Relaxed structures: amorphous Hf46Al44La5Si5 oxide

A learned potential made each cell by melting and quenching, and DFT then relaxed it at 0 K.

A cell of the glass, with its volume free (Al16Hf17La2O65Si2), relaxed in r2SCAN+rVV10:
102
Lattice="10.5786 0 0 0 10.5786 0 0 0 10.5786" pbc="T T T"
O 0.967 2.749 0.263
Al 5.069 4.074 0.3
O 10.45 7.678 0.285
O 9.295 4.716 0.391
La 5.949 0.996 0.526
Al 1.433 8.665 0.608
Al 2.248 5.783 0.699
O 2.825 7.479 0.718
O 3.344 0.88 1.006
O 6.486 5.076 0.972
Al 9.918 6.104 1.215
O 3.574 4.789 1.26
Hf 10.1 1.647 1.412
Hf 8.755 8.773 1.404
O 8.051 1.728 1.525
O 5.244 2.923 1.73
O 7.04 9.588 1.733
O 10.022 10.222 1.752
O 0.91 5.825 1.945
O 8.441 6.755 1.961
Al 3.819 7.904 2.196
O 1.784 9.237 2.231
Al 2.821 0.127 2.519
O 5.549 7.487 2.526
Hf 6.786 5.888 2.737
O 4.262 9.58 2.738
O 1.118 1.197 2.816
O 9.696 3.11 2.879
Hf 3.911 3.697 2.954
Al 6.007 9.275 3.11
O 10.126 8.093 3.222
O 2.978 6.836 3.33
O 6.198 0.744 3.441
O 3.63 1.574 3.437
Hf 7.82 2.22 3.437
O 7.283 4.152 3.748
Hf 0.252 9.936 3.73
O 2.013 3.53 3.762
O 4.877 5.207 3.88
Hf 1.039 6.788 3.883
O 9.158 0.762 3.982
Al 0.265 3.697 4.011
Si 4.979 1.263 4.344
Al 1.992 1.762 4.429
O 2.246 10.524 4.401
O 10.405 5.301 4.503
O 6.78 8.941 4.626
O 5.183 2.834 4.661
Al 3.822 6.362 4.922
O 1.346 8.419 5.048
O 7.188 6.221 5.065
O 4.263 8.079 5.209
O 0.323 2.452 5.398
Al 3.037 9.302 5.401
O 4.64 0.328 5.631
Hf 6.158 4.405 5.588
O 2.216 5.994 5.615
Al 9.41 1.214 5.716
O 7.856 2.309 5.706
O 10.42 10.274 5.758
Hf 6.209 7.797 6.05
O 2.694 2.023 6.078
O 4.938 5.854 6.294
La 9.107 5.636 6.428
Al 0.708 9.047 6.725
Al 1.444 2.934 6.947
Al 4.084 1.382 6.961
O 2.425 9.515 7.03
O 5.253 2.729 7.286
O 0.262 7.34 7.307
O 0.388 4.313 7.425
O 7.189 4.528 7.36
O 7.922 8.027 7.353
O 9.11 1.131 7.494
O 2.82 4.06 7.645
Hf 1.9 5.928 7.64
O 5.275 8.76 7.628
Hf 7.327 2.24 7.994
O 0.956 1.727 8.272
O 10.486 9.638 8.279
Al 4.397 3.875 8.408
O 3.702 0.695 8.51
O 2.995 7.256 8.474
Si 10.234 0.659 8.578
O 6.777 0.459 8.802
O 9.319 5.809 8.767
Hf 3.516 9.122 8.791
O 8.763 3.302 8.875
Hf 9.358 7.83 8.853
Hf 6.621 8.962 9.1
O 5.226 5.1 9.333
Hf 10.499 3.992 9.501
Hf 7.431 5.01 9.609
O 7.379 7.083 9.693
O 6.491 3.018 9.796
O 1.416 5.417 9.759
O 3.849 2.977 9.877
Hf 2.485 1.511 9.996
O 8.492 9.256 10.041
O 1.962 9.839 9.992
O 9.868 0.988 10.076
O 5.024 9.276 10.2

A cell of the glass, with its volume free (Al16Hf17La2O65Si2), relaxed in r2SCAN+rVV10:
102
Lattice="10.6974 0 0 0 10.6974 0 0 0 10.6974" pbc="T T T"
O 1.157 1.514 0.078
Hf 8.464 4.883 0.195
Hf 5.469 9.297 0.169
O 4.645 2.945 0.398
O 3.763 8.16 0.379
O 6.808 5.847 0.668
O 1.185 4.145 0.905
O 7.898 1.716 1.079
O 3.934 5.318 1.07
Al 0.974 5.932 1.076
Hf 5.88 1.678 1.299
O 9.941 6.091 1.381
O 8.793 9.008 1.395
O 1.654 10.053 1.622
Al 1.584 1.051 1.756
O 5.136 10.62 1.827
Al 3.887 3.706 1.943
O 5.78 8.214 1.875
O 2.704 2.3 2.138
O 8.541 4.137 2.142
Al 6.69 6.741 2.127
Hf 3.893 7.047 2.089
O 1.869 6.742 2.457
Al 1.334 3.428 2.569
O 0.222 1.902 2.662
O 5.281 3.032 2.816
Hf 8.842 2.323 2.96
Al 9.371 5.581 3.073
O 8.113 6.967 3.112
O 2.76 4.396 3.244
O 5.397 6.203 3.236
Al 1.885 9.414 3.252
O 3.6 8.785 3.374
Hf 8.871 8.95 3.355
Al 5.149 9.76 3.374
O 7.061 1.534 3.495
O 0.203 4.452 3.473
O 9.159 0.284 3.81
O 0.211 8.915 3.76
O 6.825 9.49 3.993
O 2.004 0.35 4.13
Al 5.575 2.186 4.354
Hf 1.776 5.707 4.368
O 4.818 0.492 4.465
O 8.319 4.901 4.535
O 10.429 6.386 4.562
O 9.68 2.648 4.919
Hf 0.094 0.858 5.005
Al 3.237 1.105 5.241
La 6.609 6.317 5.24
O 1.994 7.522 5.237
Hf 7.445 0.286 5.316
O 4.103 2.715 5.258
O 8.793 8.571 5.416
Hf 9.866 4.537 5.639
O 3.685 5.639 5.578
O 6.752 2.166 5.806
Hf 0.019 8.092 5.805
O 1.567 2.019 6.128
O 1.202 4.528 6.089
O 0.707 9.977 6.117
O 9.165 0.558 6.341
Al 4.26 4.109 6.298
O 5.394 7.986 6.391
Hf 3.532 7.371 6.656
O 3.343 0.216 6.794
O 5.862 4.558 6.841
O 10.152 6.551 7.086
O 6.399 10.496 7.099
Si 1.695 3.337 7.154
O 8.751 4.499 7.392
O 7.501 6.796 7.539
Al 1.827 10.257 7.523
O 3.191 3.726 7.62
O 2.011 8.445 7.587
Hf 7.078 3.026 7.679
Hf 6.764 8.661 7.93
Si 8.888 6.076 7.963
Al 9.4 0.226 8.068
O 8.778 9.252 8.239
O 0.456 0.399 8.303
Hf 4.715 0.417 8.341
O 5.341 2.297 8.262
O 0.828 3.323 8.494
O 3.675 6.61 8.465
O 8.294 1.583 8.589
O 4.953 9.101 8.825
O 2.664 10.352 9.259
O 7.173 4.033 9.509
O 9.13 6.371 9.548
La 4.85 4.727 9.648
Hf 2.424 7.965 9.556
O 7.117 8.511 9.992
O 0.567 8.856 10.004
Al 0.918 10.64 9.987
O 9.609 0.077 10.195
O 5.704 0.514 10.193
Al 0.687 3.122 10.219
O 1.546 6.416 10.246
Hf 9.238 8.665 10.241
Al 8.789 1.64 10.281
O 9.64 3.18 10.428

A cell of the glass, with its volume free (Al16Hf16La2O63Si2), relaxed in r2SCAN+rVV10:
99
Lattice="10.6544 0 0 0 10.6544 0 0 0 10.6544" pbc="T T T"
O 10.528 1.422 0.059
La 1.345 4.068 0.098
O 3.604 10.183 0.084
O 7.984 0.565 0.412
Hf 10.112 8.111 0.429
O 0.778 9.701 0.504
Hf 8.782 2.507 0.765
Hf 4.213 1.432 1.205
O 7.853 4.257 1.294
O 2.663 6.113 1.277
O 8.274 8.542 1.342
O 4.771 3.282 1.617
Al 6.925 7.365 1.575
O 5.547 8.478 1.579
Al 4.173 7.105 1.666
Hf 0.624 0.713 1.936
O 5.371 5.836 1.908
O 10.474 2.583 2.234
O 0.587 4.877 2.151
Hf 7.699 10.391 2.173
O 5.588 0.424 2.31
O 2.57 1.345 2.378
O 0.168 7.826 2.417
O 7.948 1.76 2.627
O 9.684 10.348 2.707
Al 4.916 4.445 2.935
Al 7.749 4.981 2.901
Hf 1.544 6.514 3.01
O 7.498 6.697 3.117
O 3.33 7.674 3.125
Si 0.088 3.914 3.385
O 6.473 4.094 3.726
O 1.315 10.495 3.71
O 9.108 4.185 3.763
O 3.361 4.777 3.787
Al 5.555 0.058 4.041
O 6.968 9.613 4.021
O 1.326 3.083 4.157
Hf 10.573 9.127 4.182
Al 2.577 0.969 4.282
Hf 7.831 2.593 4.504
O 0.501 5.36 4.454
O 3.919 10.331 4.558
O 1.377 7.816 4.73
O 3.683 2.358 4.828
Si 2.698 3.701 4.848
O 9.245 7.813 4.779
O 6.172 1.462 4.892
O 9.519 1.828 4.973
Hf 7.221 7.782 5.028
Hf 3.432 8.334 5.059
O 5.262 7.698 5.24
O 7.884 5.964 5.818
O 1.593 1.143 5.889
Hf 10.008 6.201 5.871
O 5.218 4.453 6.14
O 10.133 10.027 6.137
Al 10.493 1.131 6.157
O 2.574 4.17 6.369
Hf 5.29 2.413 6.481
O 7.451 3.341 6.541
O 2.927 6.928 6.658
O 2.576 9.385 6.705
Al 6.757 5.051 6.85
O 7.767 8.417 6.99
Al 2.396 0.372 7.202
O 10.21 4.8 7.176
O 0.032 7.687 7.165
Al 1.75 7.991 7.419
O 6.374 1.092 7.509
Hf 3.816 5.317 7.469
Al 9.389 9.003 7.542
O 3.776 1.33 7.575
O 10.232 1.978 7.727
O 5.622 6.324 7.858
Hf 9.026 3.665 8.234
O 7.69 5.228 8.448
O 4.821 3.543 8.455
O 9.08 10.473 8.623
O 1.422 0.194 8.7
Hf 7.186 7.391 8.776
Al 10.446 0.85 9.063
Al 4.121 2.077 9.113
O 2.034 8.255 9.136
Hf 7.103 0.516 9.178
O 2.773 5.393 9.216
O 9.085 8.028 9.246
O 6.238 9.223 9.461
O 7.745 2.546 9.567
O 9.867 3.837 10.042
Al 2.083 9.792 9.976
O 5.391 1.356 10.126
Al 2.393 6.814 10.219
O 2.917 2.262 10.348
La 6.069 4.496 10.39
O 4.028 7.523 10.538
O 0.596 6.631 10.557
O 6.944 6.663 10.616
Al 4.936 9.008 10.634

A cell of the glass, with its volume free (Al16Hf17La2O63Si), relaxed in r2SCAN+rVV10:
99
Lattice="10.4978 0 0 0 10.4978 0 0 0 10.4978" pbc="T T T"
Al 1.9 4.798 0.12
Al 1.925 1.547 0.296
Al 5.406 3.163 0.276
O 0.204 1.152 0.45
O 4.003 8.374 0.383
Hf 0.014 9.475 0.377
O 1.45 8.041 0.799
O 2.254 3.181 0.885
O 5.217 1.602 1.027
O 8.991 8.234 0.981
Hf 5.05 10.005 1.005
O 2.84 0.305 1.165
O 8.212 5.326 1.314
O 6.568 8.591 1.337
O 8.442 0.488 1.386
Al 6.463 5.476 1.778
O 5.569 3.903 1.88
O 1.831 5.46 1.914
Hf 3.275 7.122 1.959
La 10.11 6.411 2.148
O 5.224 6.605 2.328
O 0.147 9.935 2.333
O 10.44 3.381 2.36
Al 1.621 3.752 2.468
Hf 9.817 1.499 2.56
Hf 7.986 9.343 2.625
O 6.165 0.127 2.77
O 4.088 9.077 2.819
Hf 6.051 2.143 2.938
Hf 2.079 10.008 2.856
O 7.97 2.762 3.225
O 1.729 8.033 3.394
O 1.311 1.375 3.487
O 7.003 5.377 3.579
O 8.952 7.882 3.607
O 2.627 3.758 3.859
O 8.954 0.246 4.002
O 4.387 1.636 4.046
O 3.598 6.471 4.049
Al 8.241 4.254 4.185
O 9.742 5.168 4.301
O 6.639 8.628 4.253
Hf 5.656 6.696 4.363
Hf 5.088 10.029 4.51
O 2.922 10.151 4.734
Hf 2.624 1.942 4.934
O 6.601 1.204 5.044
Al 3.17 4.973 5.063
Hf 2.53 7.978 5.241
Al 8.396 7.946 5.266
O 4.966 5.012 5.486
Al 0.11 5.844 5.635
O 1.836 6.071 5.661
O 4.525 8.19 5.748
O 9.866 2.462 5.767
Hf 9.019 0.671 5.937
O 7.676 3.952 5.932
O 7.238 6.741 5.889
O 9.979 7.405 6.014
O 2.824 3.644 6.237
O 8.515 9.251 6.463
Si 6.16 1.248 6.616
Al 6.046 4.194 6.587
O 5.339 10.348 6.67
O 2.742 1.259 6.796
O 1.685 8.913 6.765
Al 9.164 3.558 6.902
O 5.324 2.598 7.073
O 10.235 4.934 7.056
O 0.066 0.23 7.19
O 7.601 1.285 7.362
Al 4.811 8.705 7.526
Al 7.097 6.705 7.602
Hf 10.274 8.706 7.609
Al 2.039 0.016 7.864
Hf 3.189 2.932 8.043
O 6.212 5.223 8.004
O 6.354 8.156 8.207
O 4.067 7.006 8.258
O 3.543 9.536 8.425
O 0.883 7.085 8.523
O 8.986 3.442 8.633
Al 0.499 5.388 8.557
O 1.917 4.339 8.816
O 8.39 6.679 8.811
O 2.347 1.472 9.122
O 1.167 9.549 9.182
Al 4.779 5.715 9.342
O 9.067 9.425 9.273
Hf 2.611 7.971 9.416
O 4.449 3.851 9.456
La 8.308 1.33 9.661
Hf 8.171 4.893 9.886
O 6.4 10.182 9.919
Hf 7.402 8.41 10.001
O 7.062 3.219 10.244
O 0.019 5.181 10.269
O 6.224 5.931 10.432
O 3.247 6.022 10.473

A cell of the glass, with its volume free (Al17Hf17LaO65Si2), relaxed in r2SCAN+rVV10:
102
Lattice="10.5957 0 0 0 10.5957 0 0 0 10.5957" pbc="T T T"
O 7.085 2.647 0.103
O 4.793 8.672 0.139
Al 8.669 9.414 0.137
O 3.003 10.516 0.12
O 8.341 0.533 0.406
O 10.457 9.274 0.528
O 1.954 4.986 0.562
Hf 4.977 6.664 0.554
O 5.57 0.582 0.684
O 2.153 2.473 0.753
O 10.04 3.326 0.947
Si 4.349 10.077 0.869
Al 5.534 2.537 1.125
Al 1.673 6.721 1.131
O 7.906 4.58 1.438
O 10.479 6.485 1.431
O 5.22 4.507 1.5
O 8.359 8.365 1.522
Hf 8.569 2.172 1.639
O 3.348 6.6 1.935
Hf 3.155 3.893 1.961
Al 10.202 8.245 1.998
O 4.202 2.167 2.192
O 6.124 6.985 2.248
O 1.41 8.157 2.319
Al 6.652 5.286 2.541
O 4.049 9.929 2.481
O 6.792 2.197 2.572
Hf 9.741 5.023 2.616
O 9.799 0.81 2.748
O 1.11 3.963 2.957
Al 7.578 7.898 3.123
O 8.197 6.106 3.436
Hf 3.093 8.149 3.385
Al 4.082 0.975 3.483
O 9.135 3.155 3.53
Hf 0.473 2.067 3.677
O 9.626 8.602 3.672
O 7.084 9.712 3.703
O 2.421 1.612 3.893
O 3.361 4.313 3.943
O 6.33 4.585 4.126
O 0.144 5.884 4.173
Al 1.746 5.1 4.314
Hf 8.914 10.398 4.428
Hf 6.958 2.667 4.535
O 5.035 2.159 4.655
O 4.627 8.02 4.734
O 2.489 6.7 4.755
O 2.034 9.363 4.811
O 4.396 10.457 4.908
O 7.065 7.677 4.964
Al 5.952 9.201 5.038
O 10.528 1.105 5.311
O 7.75 1.079 5.54
Hf 3.387 2.897 5.551
Hf 7.136 5.81 5.599
O 1.594 4.009 5.746
La 0.254 7.718 5.661
Si 3.033 10.212 5.796
O 7.733 3.797 6.113
O 9.127 9.367 6.151
O 2.499 1.057 6.375
Hf 3.884 7.116 6.402
O 5.291 5.675 6.478
O 9.927 5.72 6.755
O 6.18 9.659 6.769
O 3.478 9.183 6.979
Al 0.6 4.55 7.09
O 4.185 3.235 7.235
Hf 0.573 1.139 7.34
O 10.3 3.088 7.398
O 2.202 6.709 7.392
O 7.474 6.322 7.594
Hf 8.008 10.185 7.596
O 0.844 9.795 7.74
Hf 8.272 2.978 7.81
O 9.219 1.106 8.078
O 5.018 7.528 8.117
O 6.78 1.584 8.346
Al 9.052 6.022 8.282
Al 5.81 5.847 8.379
Hf 4.972 9.511 8.426
Al 5.166 2.59 8.518
O 4.288 0.829 8.624
O 6.374 4.045 8.647
O 1.418 4.671 8.647
O 1.555 1.867 9.003
Al 2.467 6.047 9.04
O 10.264 6.951 9.027
O 9.067 9.17 9.012
O 8.843 4.451 9.2
Hf 0.506 8.647 9.339
O 6.775 9.839 9.329
O 4.146 5.692 9.485
Al 3.083 1.497 9.941
Al 6.861 0.879 10.059
O 6.611 6.094 10.11
O 2.032 7.43 10.121
O 4.46 2.709 10.189
Hf 0.906 3.469 10.208
Al 7.346 4.462 10.274

A cell of the glass, with its volume free (Al16Hf17La2O65Si2), relaxed in r2SCAN+rVV10:
102
Lattice="10.7202 0 0 0 10.7202 0 0 0 10.7202" pbc="T T T"
O 4.779 8.631 0.009
Hf 10.701 5.189 0.203
O 0.132 7.296 0.164
Hf 3.331 4.143 0.336
O 8.691 5.395 0.315
Al 0.603 9.389 0.618
Al 5.164 1.081 0.73
O 3.632 0.129 0.81
O 0.918 0.432 0.78
O 4.23 2.507 1.012
Al 2.401 1.43 1.115
Al 6.628 5.146 1.052
Si 3.726 9.202 1.056
O 7.526 9.152 1.142
O 1.794 5.159 1.168
Hf 8.833 7.464 1.162
O 2.187 8.734 1.162
O 8.891 1.32 1.336
O 10.386 3.339 1.43
O 4.812 5.177 1.467
O 10.007 9.088 1.768
O 6.989 6.694 1.852
O 7.052 3.636 1.962
O 5.949 0.595 2.203
O 10.204 5.921 2.231
Al 8.643 2.865 2.284
Hf 7.969 10.624 2.424
O 4.317 9.053 2.592
O 1.942 2.043 2.738
Al 1.224 5.995 2.797
O 2.864 6.606 2.943
Al 0.385 3.224 3.103
Al 4.332 5.702 3.098
O 9.393 3.897 3.547
O 8.808 7.571 3.468
Al 10.246 8.759 3.537
Al 5.082 10.506 3.588
O 7.843 1.756 3.657
Al 9.098 5.642 3.731
O 1.052 9.745 3.702
O 0.723 7.395 3.842
Hf 6.732 7.531 3.815
Hf 2.609 8.44 3.84
Hf 6.159 3.019 3.945
O 4.325 4.116 3.942
O 1.392 4.487 3.884
O 9.238 10.228 3.906
O 10.547 1.801 3.965
O 6.597 9.581 4.013
O 7.274 5.464 4.083
O 4.911 6.873 4.286
O 3.383 10.506 4.333
Hf 1.545 0.822 4.368
O 5.228 1.373 4.599
Al 2.832 3.958 4.917
Hf 9.087 1.121 5.238
O 2.541 2.275 5.473
O 9.397 5.725 5.502
O 6.872 3.449 5.668
O 2.42 8.014 5.764
O 7.015 7.392 5.902
O 0.226 0.7 6.142
O 4.837 9.361 6.133
O 2.839 5.148 6.179
Hf 7.491 5.29 6.156
Hf 4.233 0.642 6.327
O 8.58 10.14 6.259
La 0.649 5.805 6.611
Hf 6.767 9.331 6.722
La 4.268 7.039 6.931
O 2.372 10.534 6.966
O 6.118 0.593 7.085
O 0.346 3.457 7.088
Al 1.738 8.915 7.098
O 8.733 1.849 7.166
O 10.706 8.69 7.268
Hf 1.623 1.862 7.419
O 5.819 5.333 7.446
O 3.555 1.87 7.79
O 8.392 4.643 7.95
Hf 9.833 10.404 7.91
Al 9.564 3.219 8.147
O 5.984 8.3 8.255
O 1.977 7.664 8.364
Hf 7.09 1.473 8.628
O 7.938 10.134 8.686
O 0.292 1.158 8.763
O 10.159 6.243 8.785
O 5.918 3.015 8.872
Si 5.551 4.565 8.855
Al 0.293 7.781 9.107
O 4.009 4.828 9.331
Al 8.338 5.862 9.318
O 8.716 2.199 9.572
O 10.585 3.751 9.573
O 10.625 9.447 9.667
O 6.543 5.298 9.948
O 8.058 7.559 9.914
Hf 6.625 9.058 9.988
O 6.131 0.455 10.151
Hf 10.463 1.919 10.646
O 1.914 2.67 10.667
